Relaxed point defects in InZnGaO4 (P21/m)

Each is one defect in a periodic cell, named by the atoms that it adds and removes. Nearby atoms may have rearranged, and its site needn't be the most stable one. Unless it was free, the lattice is the bulk crystal's, which may come from another functional.

One O vacancy (Ga12In12O47Zn12, charge +2), loosely relaxed in r2SCAN:
83
Lattice="3.8414 3.2881 8.6147 1.9397 6.5762 -8.6229 -5.7811 9.8643 0.0082" pbc="T T T"
O 1.521 7.415 -7.621
O -1.461 12.346 -7.487
Ga 1.493 7.395 -5.735
Ga -4.333 14.009 -5.747
Zn -1.465 15.603 -5.737
Ga 1.51 10.658 -5.576
Zn -1.439 9.013 -5.488
Zn -1.469 12.339 -5.497
O 0.612 5.783 -5.398
O 0.641 9.001 -5.321
O 0.613 12.29 -5.261
O -2.546 14.048 -5.279
O -2.464 17.268 -5.308
O -2.534 10.662 -5.219
O -1.323 12.378 -3.383
O 1.332 4.155 -3.259
Zn 3.353 7.389 -3.324
O -1.294 9.005 -3.349
O 1.354 10.652 -3.301
O 1.398 7.375 -3.22
Zn -2.384 10.686 -3.125
Zn -2.426 13.996 -3.085
Ga 0.482 12.313 -3.011
Ga 0.458 5.774 -2.905
Ga 0.496 9.01 -2.932
O -1.404 15.697 -2.9
O 4.334 8.953 -2.798
O 0.446 2.5 -1.122
O -2.415 7.352 -1.096
O -2.386 10.69 -1.146
O 3.35 10.816 -1.064
O 0.509 12.332 -1.086
O -2.4 13.928 -1.065
O 0.567 15.547 -1.058
O 0.459 5.833 -0.986
O 0.504 9 -1.002
In 4.399 9.162 -0.224
In 1.474 4.136 -0.059
In -1.492 9.041 -0.112
In -4.282 10.722 -0.098
In -1.434 12.285 -0.064
In -1.367 15.482 -0.068
In -1.445 2.516 0.044
In -4.291 7.38 -0.011
In 1.48 10.684 0.044
In -1.504 5.757 0.052
In 1.49 13.936 0.131
In 1.287 7.407 0.424
O 2.534 5.793 0.936
O 2.579 8.986 0.896
O -0.571 17.269 0.891
O -3.375 9.068 0.965
O -3.359 12.335 0.958
O -0.415 4.136 1.124
O -0.505 10.66 1.111
O 2.434 12.297 1.127
O -0.483 13.901 1.133
O -0.697 7.439 1.162
O 1.32 7.417 2.926
Zn -3.401 12.337 2.87
Zn 2.399 5.758 3.046
Zn 2.439 9.049 3.042
Ga -0.516 10.667 3.039
Ga -0.531 7.402 3.101
Ga -0.502 13.967 3.063
O 1.303 10.637 3.329
O -1.338 15.667 3.269
O 1.401 4.06 3.401
O -1.479 9.043 3.426
O -1.466 12.314 3.403
O 2.464 5.825 5.177
O -0.533 7.405 5.248
O 2.525 8.994 5.211
O -0.606 10.682 5.298
O -0.68 13.994 5.267
Zn 1.453 10.652 5.524
Zn 1.456 4.145 5.554
Ga 4.269 5.809 5.578
Ga -1.49 9.042 5.632
Ga -1.517 12.317 5.596
Zn 1.459 7.42 5.686
O -1.36 12.335 7.513
O 1.422 7.414 7.639

One O vacancy (Ga12In12O47Zn12, charge +1, atomic moments summing to 0.6 μB), loosely relaxed in r2SCAN:
83
Lattice="3.8414 3.2881 8.6147 1.9397 6.5762 -8.6229 -5.7811 9.8643 0.0082" pbc="T T T"
O 1.469 7.378 -7.636
O -1.461 12.33 -7.54
Ga 1.478 7.393 -5.754
Ga -4.311 14.006 -5.662
Ga 1.481 10.651 -5.607
Zn -1.464 15.609 -5.585
Zn -1.427 9.024 -5.524
Zn -1.47 12.321 -5.534
O 0.618 5.787 -5.33
O 0.617 8.993 -5.334
O 0.588 12.286 -5.274
O -2.522 13.985 -5.265
O -2.515 17.279 -5.307
O -2.511 10.66 -5.249
O 1.345 4.146 -3.261
Zn 3.365 7.399 -3.256
O -1.294 9.023 -3.339
O 1.348 10.647 -3.302
O -1.336 12.346 -3.349
O -1.366 15.651 -3.283
O 1.409 7.391 -3.15
Zn -2.375 10.675 -3.097
Zn -2.405 13.98 -3.076
Ga 0.47 12.306 -3.018
Ga 0.474 5.772 -2.921
Ga 0.488 9.017 -2.91
O 0.466 2.482 -1.104
O -2.408 7.386 -1.064
O -2.405 10.687 -1.094
O 3.341 10.709 -1.084
O 0.492 12.332 -1.088
O -2.409 13.996 -1.064
O 0.488 15.597 -1.099
O 0.465 5.799 -1
O 0.485 9.019 -0.994
In 4.335 9.049 -0.147
In -1.462 12.325 -0.06
In 1.467 4.117 -0.004
In -1.503 5.749 0.019
In -4.304 7.394 -0.002
In -1.499 9.051 -0.022
In -4.301 10.696 -0.037
In 1.471 10.69 0.05
In 1.468 13.958 0.049
In -1.43 15.584 -0.009
In 1.342 7.402 0.264
O 2.465 5.773 1.026
O 2.497 9.014 1.007
O -3.392 9.058 1.042
O -3.362 12.335 1.02
O -0.499 17.272 1.021
O -0.47 4.103 1.089
O -0.496 10.693 1.095
O 2.43 12.32 1.073
O -0.491 13.96 1.102
O -0.604 7.407 1.153
Ga -0.476 10.687 3.019
Zn -3.4 12.342 2.994
Ga -0.474 13.982 3.034
Zn 2.395 5.76 3.078
Ga -0.501 7.391 3.091
Zn 2.428 9.054 3.07
O 1.334 7.416 3.168
O 1.334 10.671 3.333
O -1.341 15.655 3.309
O 1.353 4.099 3.359
O -1.388 9.057 3.364
O -1.396 12.334 3.359
O 2.49 5.781 5.229
O 2.532 9.027 5.242
O -0.572 7.394 5.252
O -0.577 10.688 5.293
O -0.612 13.994 5.281
O 2.467 2.432 5.427
Zn 1.454 4.123 5.541
Zn 1.467 10.677 5.544
Ga 4.299 5.787 5.589
Zn 1.464 7.417 5.584
Ga -1.484 9.053 5.597
Ga -1.48 12.329 5.572
O -1.426 12.321 7.501
O 1.411 7.408 7.569
In 2.369 5.766 8.575

One Zn vacancy (Ga12In12O48Zn11, charge -2), loosely relaxed in r2SCAN:
83
Lattice="3.8414 3.2881 8.6147 1.9397 6.5762 -8.6229 -5.7811 9.8643 0.0082" pbc="T T T"
O -1.4 12.323 -7.565
O 1.299 7.377 -7.522
Ga -4.314 13.941 -5.652
O -2.525 17.262 -5.748
Ga 1.461 10.703 -5.638
Ga 1.44 7.387 -5.536
Zn -1.457 9.071 -5.546
Zn -1.458 12.34 -5.544
O 0.562 9.083 -5.358
Zn -1.462 15.648 -5.425
O 0.572 5.691 -5.331
O -2.512 10.703 -5.292
O 0.585 12.354 -5.328
O -2.532 13.954 -5.273
O 1.226 7.4 -3.468
O -1.286 15.571 -3.433
O 1.338 4.083 -3.271
O -1.35 9.085 -3.332
O 1.322 10.698 -3.314
O -1.347 12.324 -3.341
Zn -2.383 14.029 -3.076
Ga 0.48 5.755 -3.024
Ga 0.47 9.033 -3.014
Zn -2.414 10.705 -2.994
Ga 0.455 12.348 -3.002
O 0.485 5.749 -1.098
O -2.407 7.395 -1.075
O 0.465 9.044 -1.095
O 3.324 10.707 -1.09
O 0.464 12.339 -1.082
O -2.421 13.966 -1.073
O 0.509 15.629 -1.093
O 0.493 2.431 -0.999
O 3.356 7.411 -1.004
O -2.48 10.693 -0.977
In -1.458 5.755 -0.057
In 4.287 9.033 -0.087
In -1.482 15.644 -0.101
In 1.479 4.109 0.032
In -4.298 7.404 0.043
In 1.5 7.397 -0.014
In -1.471 9.044 -0.033
In 1.464 10.689 0.01
In -1.484 12.342 -0.011
In 4.296 12.317 -0.029
In 1.465 13.986 0.017
In -4.335 10.682 0.369
O -0.476 14.007 1.047
O -0.49 4.126 1.065
O 2.411 5.744 1.064
O -0.455 7.388 1.053
O -3.288 8.952 1.127
O 2.379 9.063 1.064
O -0.46 10.688 1.061
O 2.388 12.344 1.051
O -3.312 12.416 1.129
O -0.458 17.245 1.061
Ga -0.449 7.405 2.97
Ga -0.431 10.699 2.987
Ga -0.467 13.977 2.975
Zn 2.398 5.729 3.068
Zn 2.393 9.031 3.056
Zn -3.393 12.293 3.218
O -1.297 12.328 3.242
O -1.276 9.056 3.283
O -1.359 15.602 3.294
O 1.306 4.122 3.353
O 1.343 7.38 3.353
O 1.366 10.694 3.358
O 2.576 2.52 5.21
O 2.525 5.739 5.295
O -0.579 7.401 5.32
O 2.501 9.026 5.274
O -0.57 10.714 5.329
O -0.572 13.979 5.316
Zn 1.452 4.052 5.54
Zn 1.455 7.379 5.537
Zn 1.471 10.694 5.531
Ga -1.484 9.07 5.607
Ga 4.316 5.73 5.696
Ga -1.477 12.342 5.698
O 1.423 7.39 7.552
O -1.422 12.372 7.615

One Zn vacancy (Ga12In12O48Zn11, charge -1, atomic moments summing to 0.9 μB), loosely relaxed in r2SCAN:
83
Lattice="3.8414 3.2881 8.6147 1.9397 6.5762 -8.6229 -5.7811 9.8643 0.0082" pbc="T T T"
O -1.41 12.323 -7.565
O 1.324 7.383 -7.513
O -2.496 17.268 -5.723
Ga 1.465 10.701 -5.637
Ga -4.309 13.945 -5.645
Ga 1.454 7.391 -5.526
Zn -1.454 9.069 -5.547
Zn -1.458 12.331 -5.545
Zn -1.447 15.641 -5.453
O 0.568 9.082 -5.352
O 0.58 5.696 -5.33
O -2.515 10.698 -5.288
O 0.583 12.348 -5.326
O -2.519 13.961 -5.255
O 1.242 7.4 -3.465
O -1.302 15.586 -3.45
O 1.341 4.083 -3.271
O -1.35 9.083 -3.331
O 1.331 10.698 -3.315
O -1.352 12.325 -3.338
Zn -2.389 14.025 -3.074
Ga 0.481 5.759 -3.028
Ga 0.473 9.031 -3.018
Zn -2.417 10.702 -2.995
Ga 0.454 12.343 -3.004
O 0.481 5.757 -1.101
O -2.415 7.401 -1.076
O 0.469 9.045 -1.097
O 3.343 10.692 -1.09
O 0.467 12.335 -1.084
O -2.418 13.971 -1.077
O 0.493 15.624 -1.099
O 0.495 2.433 -1.002
O 3.37 7.412 -1.002
O -2.485 10.694 -0.972
In -1.463 5.756 -0.051
In -1.478 15.639 -0.073
In 1.47 4.12 0.018
In -4.303 7.397 0.031
In 1.492 7.4 -0.018
In -1.467 9.042 -0.035
In 4.294 9.034 -0.05
In 1.465 10.686 0.007
In -1.476 12.34 -0.015
In 4.299 12.319 -0.022
In 1.466 13.98 0.016
In -4.337 10.685 0.338
O -0.483 4.128 1.068
O 2.409 5.748 1.062
O -0.462 7.392 1.056
O -3.303 8.955 1.133
O 2.382 9.055 1.069
O -0.466 10.686 1.066
O 2.392 12.334 1.051
O -3.319 12.422 1.13
O -0.478 13.998 1.051
O -0.449 17.245 1.069
Ga -0.454 7.4 2.973
Ga -0.441 10.699 2.987
Ga -0.469 13.981 2.979
Zn 2.401 5.739 3.068
Zn 2.395 9.033 3.062
Zn -3.376 12.312 3.183
O -1.32 12.331 3.246
O -1.301 9.054 3.288
O -1.358 15.608 3.293
O 1.32 4.118 3.361
O 1.339 7.382 3.355
O 1.356 10.694 3.362
O 2.565 2.51 5.183
O 2.521 5.735 5.292
O -0.587 7.402 5.313
O 2.5 9.029 5.262
O -0.58 10.712 5.323
O -0.581 13.975 5.312
Zn 1.447 4.057 5.546
Zn 1.453 7.379 5.539
Zn 1.468 10.694 5.53
Ga -1.483 9.066 5.605
Ga 4.314 5.732 5.695
Ga -1.475 12.341 5.698
O 1.425 7.39 7.552
O -1.435 12.366 7.608

One Ga vacancy (Ga11In12O48Zn12, charge -3), loosely relaxed in r2SCAN:
83
Lattice="3.8414 3.2881 8.6147 1.9397 6.5762 -8.6229 -5.7811 9.8643 0.0082" pbc="T T T"
In -2.36 13.965 -8.552
O 1.437 7.36 -7.678
O -1.385 12.309 -7.551
Ga 1.46 10.704 -5.617
Ga -4.32 13.981 -5.615
Zn -1.43 9.022 -5.536
Zn -1.421 12.32 -5.537
Zn -1.492 15.636 -5.547
O -2.505 10.686 -5.266
O 0.615 12.396 -5.32
O -2.506 13.946 -5.286
O -2.353 17.262 -5.2
O 0.434 5.536 -5.142
O 0.452 9.27 -5.132
O -1.312 12.311 -3.351
O -1.405 9.028 -3.251
O -1.31 15.561 -3.28
O 1.416 4.055 -3.233
Ga 0.466 5.741 -3.191
Zn 3.368 7.411 -3.238
Ga 0.463 9.062 -3.185
O 1.394 10.758 -3.228
Zn -2.379 13.953 -3.063
O 1.341 7.402 -2.988
Zn -2.396 10.689 -3.044
Ga 0.482 12.353 -2.967
O 0.5 2.474 -1.053
O 0.466 5.675 -1.136
O -2.453 7.377 -1.062
O 3.464 7.417 -1.139
O 0.426 9.133 -1.146
O 3.313 10.712 -1.077
O 0.515 15.62 -1.06
O -2.471 10.724 -1.029
O 0.44 12.356 -1.047
O -2.391 13.973 -1.043
In 1.475 7.406 -0.288
In -1.455 5.728 -0.111
In -1.479 9.048 -0.11
In 4.323 9.064 -0.053
In -1.461 15.636 -0.053
In 1.469 4.128 0.011
In 1.445 10.678 -0.003
In -1.485 12.336 0.009
In 4.318 12.287 0.043
In 1.477 13.965 0.04
In -4.347 10.685 0.166
O 2.406 5.818 0.988
O -0.455 7.397 0.969
O 2.369 8.987 0.965
O -0.486 4.122 1.086
O -3.314 9.014 1.067
O -0.506 10.678 1.085
O 2.374 12.306 1.073
O -3.358 12.383 1.087
O -0.475 13.988 1.084
O -0.471 17.255 1.077
Ga -0.438 7.409 2.865
Zn 2.4 5.79 3.015
Zn 2.418 9.025 2.975
Ga -0.479 10.671 3.007
Ga -0.461 13.974 3.006
Zn -3.442 12.326 3.101
O 1.333 4.164 3.333
O -1.324 9.005 3.307
O 1.336 10.654 3.328
O -1.327 12.332 3.309
O -1.353 15.596 3.282
O 1.319 7.408 3.353
O 2.546 5.776 5.249
O 2.533 2.544 5.318
O -0.607 10.674 5.274
O -0.58 13.978 5.306
O -0.563 7.4 5.401
O 2.454 9.036 5.398
Zn 1.457 7.385 5.544
Zn 1.431 10.662 5.531
Zn 1.462 4.159 5.556
Ga -1.461 9.026 5.634
Ga -1.462 12.334 5.642
Ga 4.327 5.751 5.666
O -1.387 12.285 7.537
O 1.421 7.333 7.582

One Ga vacancy (Ga11In12O48Zn12, charge -2, atomic moments summing to 0.9 μB), loosely relaxed in r2SCAN:
83
Lattice="3.8414 3.2881 8.6147 1.9397 6.5762 -8.6229 -5.7811 9.8643 0.0082" pbc="T T T"
In 0.488 8.998 -8.558
In -2.365 13.967 -8.555
O 1.498 7.378 -7.639
O -1.396 12.313 -7.554
Ga 1.457 10.708 -5.623
Ga -4.325 13.982 -5.594
Zn -1.452 15.591 -5.576
Zn -1.417 9.021 -5.533
Zn -1.428 12.317 -5.541
O -2.51 10.682 -5.255
O 0.61 12.391 -5.314
O -2.503 13.961 -5.278
O 0.442 5.555 -5.14
O 0.472 9.26 -5.132
O -2.346 17.265 -5.138
O -1.318 12.324 -3.352
O -1.389 9.025 -3.259
O -1.336 15.621 -3.329
O 1.414 4.053 -3.245
Ga 0.468 5.744 -3.184
Ga 0.474 9.062 -3.183
O 1.401 10.761 -3.22
Zn 3.364 7.41 -3.11
Zn -2.396 10.682 -3.064
Zn -2.381 13.962 -3.065
O 1.375 7.402 -3.018
Ga 0.478 12.354 -2.971
O 0.495 2.485 -1.075
O 0.473 5.692 -1.138
O -2.463 7.391 -1.061
O 3.462 7.421 -1.099
O 0.439 9.118 -1.145
O -2.458 10.721 -1.054
O 3.357 10.689 -1.071
O -2.386 13.985 -1.052
O 0.488 15.621 -1.062
O 0.447 12.354 -1.05
In 1.469 7.406 -0.236
In -1.462 5.729 -0.122
In -1.476 9.05 -0.108
In 1.469 4.129 0
In 4.334 9.075 0.017
In 1.457 10.678 -0.015
In -1.48 12.336 -0.005
In 1.481 13.963 0.038
In -1.463 15.628 -0.012
In -4.342 10.687 0.054
O 2.402 5.806 1.003
O -0.469 7.398 0.975
O 2.373 8.997 0.984
O -0.479 4.128 1.081
O -3.339 9.046 1.063
O -0.503 10.679 1.076
O 2.385 12.3 1.071
O -3.366 12.358 1.07
O -0.474 13.977 1.089
O -0.467 17.255 1.094
Ga -0.447 7.405 2.871
Zn 2.394 5.793 3.023
Zn 2.416 9.028 2.996
Ga -0.468 10.667 2.993
Zn -3.413 12.377 3.049
Ga -0.463 13.969 3.006
O 1.333 4.153 3.336
O -1.342 9.01 3.298
O 1.336 10.659 3.336
O -1.345 12.321 3.306
O -1.352 15.594 3.289
O 1.31 7.411 3.359
O 2.531 5.765 5.24
O 2.498 2.481 5.254
O -0.61 10.668 5.267
O -0.605 13.96 5.307
O -0.584 7.413 5.394
O 2.457 9.034 5.405
Zn 1.448 7.384 5.544
Zn 1.436 10.665 5.53
Zn 1.459 4.149 5.559
Ga 4.315 5.751 5.644
Ga -1.47 9.034 5.641
Ga -1.476 12.313 5.622
O -1.425 12.276 7.517
O 1.421 7.328 7.581

One In vacancy (Ga12In11O48Zn12, charge -3), loosely relaxed in r2SCAN:
83
Lattice="3.8414 3.2881 8.6147 1.9397 6.5762 -8.6229 -5.7811 9.8643 0.0082" pbc="T T T"
O -1.43 12.332 -7.56
O 1.194 7.394 -7.496
Ga 1.453 7.401 -5.687
Zn -1.443 9.052 -5.557
Ga 1.45 10.703 -5.634
Zn -1.461 12.363 -5.562
Ga -4.324 13.967 -5.601
Zn -1.457 15.645 -5.574
O 0.586 5.747 -5.274
O 0.599 9.062 -5.272
O -2.509 10.7 -5.265
O 0.591 12.355 -5.33
O -2.534 13.987 -5.232
O -2.552 17.258 -5.216
O -1.341 9.025 -3.403
O -1.32 12.358 -3.41
O -1.306 15.633 -3.363
O 1.347 4.1 -3.335
O 1.325 7.397 -3.271
O 1.31 10.702 -3.287
Zn 3.393 7.413 -3.093
Zn -2.394 10.697 -3.053
Zn -2.385 13.988 -3.076
Ga 0.471 5.737 -2.989
Ga 0.443 9.047 -2.989
Ga 0.447 12.342 -2.954
O -2.143 10.701 -1.158
O 0.36 2.656 -1.111
O 0.484 5.747 -1.077
O -2.403 7.373 -1.092
O 3.359 7.399 -1.089
O 0.484 9.035 -1.08
O 3.32 10.686 -1.115
O 0.485 12.352 -1.054
O -2.403 14.002 -1.09
O 0.489 15.617 -1.072
In 4.361 9.071 -0.057
In 1.475 4.02 0.041
In -1.477 5.756 -0.039
In 1.471 7.393 -0.004
In -4.309 7.494 0.046
In -1.539 9.09 -0.03
In 1.469 10.683 0.028
In -1.54 12.292 -0.001
In 1.467 13.985 0.038
In -1.471 15.619 -0.028
O 2.405 5.766 1.044
O 2.418 9.021 1.04
O -0.513 4.138 1.095
O -0.461 7.395 1.052
O -0.432 10.679 1.111
O 2.411 12.34 1.059
O -0.466 13.982 1.078
O -0.505 17.244 1.106
O -3.208 8.834 1.17
O -3.216 12.548 1.186
Zn 2.383 5.737 3.045
Ga -0.465 7.406 2.954
Zn 2.41 9.023 3.041
Ga -0.431 10.678 3.011
Ga -0.472 13.969 2.997
Zn -3.402 12.32 3.065
O 1.327 7.397 3.342
O -1.302 9.038 3.349
O 1.376 10.668 3.341
O -1.292 12.313 3.343
O -1.36 15.607 3.281
O 1.289 4.127 3.382
O 2.518 2.477 5.195
O 2.509 5.741 5.211
O -0.582 7.387 5.345
O 2.51 9.01 5.269
O -0.558 10.674 5.287
O -0.605 13.984 5.299
Zn 1.437 4.103 5.523
Zn 1.469 10.67 5.539
Zn 1.457 7.368 5.555
Ga -1.45 9.047 5.638
Ga 4.296 5.751 5.682
Ga -1.465 12.324 5.655
O -1.574 12.132 7.483
O 1.407 7.391 7.558
In 2.41 5.721 8.582

One In vacancy (Ga12In11O48Zn12, charge -2, atomic moments summing to 0.9 μB), loosely relaxed in r2SCAN:
83
Lattice="3.8414 3.2881 8.6147 1.9397 6.5762 -8.6229 -5.7811 9.8643 0.0082" pbc="T T T"
O -1.432 12.342 -7.565
O 1.192 7.399 -7.489
Ga 1.453 7.401 -5.682
Zn -1.439 9.052 -5.565
Ga 1.45 10.699 -5.631
Zn -1.454 12.36 -5.574
Ga -4.315 13.971 -5.599
Zn -1.453 15.648 -5.57
O 0.589 5.746 -5.266
O 0.59 9.061 -5.258
O 0.583 12.35 -5.32
O -2.506 10.701 -5.239
O -2.51 13.99 -5.243
O -2.547 17.259 -5.215
O -1.35 9.047 -3.379
O -1.333 12.341 -3.381
O -1.312 15.631 -3.373
O 1.36 4.098 -3.339
O 1.33 7.4 -3.269
O 1.322 10.706 -3.294
Zn 3.39 7.411 -3.085
Zn -2.407 10.697 -3.077
Zn -2.386 13.991 -3.064
Ga 0.474 5.737 -2.993
Ga 0.453 9.049 -2.994
Ga 0.455 12.342 -2.958
O -2.201 10.701 -1.162
O 0.368 2.654 -1.113
O 0.486 5.748 -1.079
O -2.405 7.386 -1.087
O 3.363 7.398 -1.086
O 0.473 9.043 -1.082
O 3.322 10.686 -1.11
O 0.474 12.341 -1.057
O -2.398 13.99 -1.076
O 0.485 15.617 -1.074
In 1.468 4.021 0.038
In -1.475 5.75 -0.047
In 1.475 7.388 -0.004
In -4.313 7.494 0.035
In -1.516 9.067 -0.021
In 4.364 9.073 -0.048
In 1.477 10.681 0.033
In -1.516 12.31 0.011
In 1.471 13.989 0.022
In -1.468 15.625 -0.018
O 2.406 5.749 1.048
O 2.413 9.016 1.044
O -0.512 4.137 1.099
O -0.461 7.387 1.055
O -0.447 10.678 1.1
O 2.406 12.348 1.058
O -0.457 13.982 1.085
O -0.494 17.247 1.109
O -3.224 8.884 1.159
O -3.234 12.488 1.176
Zn 2.387 5.74 3.048
Ga -0.466 7.4 2.957
Zn 2.411 9.023 3.043
Ga -0.435 10.678 3.009
Ga -0.473 13.974 3
Zn -3.395 12.318 3.073
O 1.325 7.396 3.347
O -1.315 9.037 3.331
O 1.375 10.677 3.34
O -1.307 12.318 3.328
O -1.354 15.612 3.279
O 1.303 4.111 3.368
O 2.517 2.474 5.182
O 2.51 5.739 5.204
O -0.589 7.391 5.342
O 2.511 9.017 5.272
O -0.561 10.674 5.274
O -0.603 13.981 5.297
Zn 1.444 4.104 5.532
Zn 1.457 7.371 5.549
Zn 1.467 10.668 5.541
Ga -1.455 9.05 5.639
Ga 4.297 5.753 5.682
Ga -1.467 12.321 5.656
O -1.575 12.134 7.481
O 1.408 7.389 7.55
In 2.417 5.723 8.581

One interstitial O atom (Ga12In12O49Zn12, charge -2), loosely relaxed in r2SCAN:
85
Lattice="3.8414 3.2881 8.6147 1.9397 6.5762 -8.6229 -5.7811 9.8643 0.0082" pbc="T T T"
O -1.481 12.365 -7.624
O 1.391 7.388 -7.535
Ga -4.295 14.021 -5.777
Ga 1.466 10.633 -5.651
Ga 1.3 7.389 -5.606
Zn -1.56 9.043 -5.56
Zn -1.434 12.426 -5.605
Zn -1.469 15.731 -5.592
O 0.502 5.699 -5.335
O 0.48 9.06 -5.33
O -2.433 10.778 -5.334
O 0.588 12.274 -5.333
O -2.537 14.038 -5.263
O 3.034 7.395 -5.168
O -1.413 9.09 -3.358
O -1.33 12.361 -3.366
O -1.307 15.627 -3.396
O 1.2 7.396 -3.309
O 1.321 10.638 -3.273
O 1.34 4.154 -3.193
Zn 3.352 7.393 -3.139
Zn -2.392 14.016 -3.108
Ga 0.391 5.751 -2.996
Ga 0.373 9.035 -2.961
Zn -2.378 10.754 -2.994
Ga 0.45 12.282 -2.949
O 0.422 5.79 -1.067
O -2.319 7.424 -1.079
O 3.308 7.395 -1.141
O 0.431 9.015 -1.065
O 3.363 10.703 -1.128
O 0.432 12.333 -1.054
O -2.406 13.953 -1.089
O 0.44 15.518 -1.128
O 0.428 2.467 -1.045
O -2.433 10.697 -0.973
In 1.434 4.159 -0.068
In 4.307 9.042 -0.131
In 1.502 10.679 -0.057
In -1.495 15.603 -0.1
In -1.509 5.774 -0.003
In 1.441 7.419 0.027
In 4.297 12.336 -0.027
In 1.447 13.957 0.033
In -1.538 9.076 0.128
In -4.323 10.687 0.149
In -1.515 12.313 0.086
O -0.504 17.252 0.95
O 2.41 5.769 1.015
O -3.553 8.858 0.953
O 2.445 9.04 1.024
O -0.299 10.682 0.983
O 2.416 12.318 1.043
O -3.493 12.478 1.014
O -0.509 4.131 1.07
O -0.497 7.412 1.132
O -0.516 13.974 1.104
O -2.374 10.633 2.322
Ga -0.612 10.68 2.882
Zn 2.437 5.664 3.026
Ga -0.383 7.284 3.048
Zn 2.295 9.044 3.042
Zn -3.364 12.179 3.047
Ga -0.39 14.086 3.031
O 1.418 7.307 3.319
O -1.321 15.699 3.273
O 1.323 4.054 3.351
O 1.228 10.685 3.359
O -1.101 12.469 3.541
O -1.053 8.902 3.57
O 2.532 2.443 5.213
O 2.542 5.709 5.243
O 2.443 9.025 5.25
O -0.521 7.257 5.399
O -0.507 14.113 5.372
Zn 1.457 4.067 5.481
Ga -1.42 8.98 5.509
Zn 1.406 10.699 5.508
Ga -1.421 12.396 5.519
Zn 1.477 7.339 5.553
O -0.591 10.689 5.617
Ga 4.318 5.803 5.672
O -1.508 12.451 7.477
O 1.425 7.398 7.56
In -0.503 10.664 8.33

One interstitial O atom (Ga12In12O49Zn12, charge -1, atomic moments summing to 0.9 μB), loosely relaxed in r2SCAN:
85
Lattice="3.8414 3.2881 8.6147 1.9397 6.5762 -8.6229 -5.7811 9.8643 0.0082" pbc="T T T"
O 1.415 7.382 -7.565
O -1.446 12.338 -7.597
Ga 1.314 7.392 -5.651
Ga -4.319 14.026 -5.682
Zn -1.548 9.059 -5.564
Ga 1.46 10.633 -5.636
Zn -1.428 12.404 -5.581
Zn -1.471 15.685 -5.552
O 0.495 5.734 -5.33
O 0.491 9.046 -5.338
O -2.462 10.77 -5.291
O 0.602 12.281 -5.322
O -2.528 14.034 -5.278
O 3.034 7.401 -5.172
O -1.399 9.074 -3.356
O -1.325 12.363 -3.375
O -1.335 15.624 -3.371
O 1.332 4.136 -3.283
O 1.321 10.65 -3.313
O 1.23 7.395 -3.248
Zn 3.334 7.395 -3.137
Zn -2.397 13.996 -3.08
Ga 0.402 5.748 -2.996
Ga 0.392 9.037 -2.977
Zn -2.387 10.741 -3.037
Ga 0.462 12.305 -2.978
O 0.449 2.48 -1.051
O 0.451 5.74 -1.075
O -2.402 7.411 -1.082
O 3.335 7.394 -1.127
O 0.446 9.038 -1.072
O 3.342 10.696 -1.101
O 0.455 12.314 -1.072
O -2.42 13.953 -1.073
O 0.475 15.611 -1.14
O -2.417 10.696 -1.009
In 4.302 9.038 -0.11
In -1.478 15.618 -0.101
In 1.452 4.128 0.002
In -1.492 5.757 -0.044
In 1.461 7.402 -0.015
In -1.489 9.053 0.034
In 1.473 10.68 0.011
In -1.477 12.319 0.038
In 4.297 12.329 -0.032
In 1.465 13.971 -0.034
In -4.317 10.684 0.063
O 2.425 5.761 1.024
O -3.438 8.955 1.03
O 2.428 9.026 1.029
O -0.381 10.68 1.044
O 2.407 12.341 1.038
O -0.472 14.009 1.032
O -0.5 17.267 1.016
O -0.499 4.111 1.075
O -0.474 7.371 1.053
O -3.42 12.401 1.051
O -2.391 10.675 2.598
Ga -0.394 14.096 2.934
Zn 2.43 5.682 3.039
Ga -0.4 7.282 2.95
Zn 2.298 9.035 3.042
Ga -0.574 10.693 3.007
Zn -3.394 12.255 3.084
O 1.328 4.053 3.34
O 1.381 7.317 3.329
O 1.27 10.686 3.34
O -1.327 15.678 3.282
O -1.206 8.84 3.44
O -1.206 12.545 3.432
O 2.513 2.454 5.247
O 2.526 5.715 5.242
O 2.447 9.027 5.264
O -0.619 10.692 5.306
O -0.546 7.326 5.428
O -0.539 14.055 5.43
Zn 1.442 4.081 5.517
Zn 1.457 7.348 5.532
Ga -1.456 8.998 5.533
Zn 1.409 10.695 5.516
Ga -1.45 12.386 5.546
Ga 4.31 5.78 5.653
O 1.439 7.389 7.547
O -1.473 12.361 7.496
In -0.492 10.675 8.546
